Relaxed surfaces of HgSnCu2Te4 (I-42m)

Miller indices refer to the conventional cell with roughly a = 6.2 Å, c = 12.3 Å. A slab's termination, or an adsorbate's site, needn't be the most stable one. Unless it was free, the lattice is the bulk crystal's, which may come from another functional.

A (102) slab (8 Cu, 4 Hg, 4 Sn and 16 Te atoms), relaxed in RPBE:
32
Lattice="6.4185 0 0 0 18.0219 0 0 0 21.3865" pbc="T T F"
Te 1.763 8.845 7.054
Te 1.473 4.74 7.235
Sn 3.425 11.268 7.181
Te 1.63 17.792 7.172
Te 1.568 13.461 7.476
Hg 2.762 2.355 7.79
Cu 2.829 15.642 7.92
Cu 2.92 6.74 7.958
Hg 0.192 8.993 9.404
Te 4.896 15.466 9.425
Cu 0.213 4.37 9.474
Te 4.941 6.456 9.505
Cu 0.01 13.3 9.549
Sn 0.067 17.876 9.542
Te 4.96 2.308 9.722
Te 4.826 11.266 9.746
Te 1.617 13.216 11.641
Te 1.751 4.151 11.664
Sn 3.276 6.605 11.844
Cu 3.219 11.181 11.837
Te 1.731 0.003 11.882
Cu 3.423 2.089 11.912
Te 1.687 9.015 11.962
Hg 3.401 15.488 11.983
Cu 6.129 17.742 13.429
Cu 6.038 8.839 13.466
Hg 5.971 4.104 13.597
Te 4.777 11.021 13.91
Te 4.682 1.72 14.151
Te 4.84 6.689 14.215
Sn 0.215 13.213 14.206
Te 4.972 15.636 14.332

A (102) slab with H added as an adsorbate (8 Cu, 1 H, 4 Hg, 4 Sn and 16 Te atoms), relaxed in RPBE with the first 16 atoms held:
33
Lattice="6.4185 0 0 0 18.0219 0 0 0 21.3865" pbc="T T F"
Te 1.763 8.845 5.804
Sn 3.425 11.268 5.931
Te 1.63 17.792 5.922
Te 1.473 4.74 5.985
Te 1.568 13.461 6.226
Hg 2.762 2.355 6.54
Cu 2.92 6.74 6.708
Cu 2.829 15.642 6.67
Cu 0.213 4.37 8.224
Hg 0.192 8.993 8.154
Te 4.896 15.466 8.175
Te 4.941 6.456 8.255
Cu 0.01 13.3 8.299
Sn 0.067 17.876 8.292
Te 4.96 2.308 8.472
Te 4.826 11.266 8.496
Te 1.756 4.164 10.419
Te 1.669 13.209 10.372
Te 1.735 0.018 10.635
Sn 3.283 6.616 10.596
Cu 3.44 2.107 10.675
Te 1.695 9.023 10.688
Cu 3.281 11.156 10.668
Hg 3.392 15.565 10.729
Cu 6.078 8.827 12.227
Cu 6.147 17.779 12.199
Hg 5.982 4.123 12.358
Sn 0.062 13.238 12.721
Te 4.792 10.982 12.778
Te 4.688 1.739 12.926
Te 4.836 6.709 12.978
Te 4.997 15.649 13.093
H 1.152 13.145 14.082

A (102) slab with H added as an adsorbate (8 Cu, 1 H, 4 Hg, 4 Sn and 16 Te atoms), relaxed in RPBE with the first 16 atoms held:
33
Lattice="6.4185 0 0 0 18.0219 0 0 0 21.3865" pbc="T T F"
Te 1.763 8.845 5.804
Sn 3.425 11.268 5.931
Te 1.63 17.792 5.922
Te 1.473 4.74 5.985
Te 1.568 13.461 6.226
Hg 2.762 2.355 6.54
Cu 2.92 6.74 6.708
Cu 2.829 15.642 6.67
Cu 0.213 4.37 8.224
Hg 0.192 8.993 8.154
Te 4.896 15.466 8.175
Te 4.941 6.456 8.255
Cu 0.01 13.3 8.299
Sn 0.067 17.876 8.292
Te 4.96 2.308 8.472
Te 4.826 11.266 8.496
Te 1.78 4.18 10.408
Te 1.598 13.221 10.404
Cu 3.347 2.052 10.574
Sn 3.257 6.681 10.571
Cu 3.215 11.206 10.586
Te 1.753 17.958 10.624
Te 1.644 9.057 10.732
Hg 3.462 15.408 10.76
Cu 6.234 17.537 12.233
Hg 6.154 4.524 12.34
Cu 6.009 8.895 12.255
Te 5.017 1.825 12.612
Te 4.754 11.075 12.679
Sn 0.277 13.185 13.039
Te 4.722 6.811 13.054
Te 4.955 15.568 13.158
H 4.049 1.88 13.995
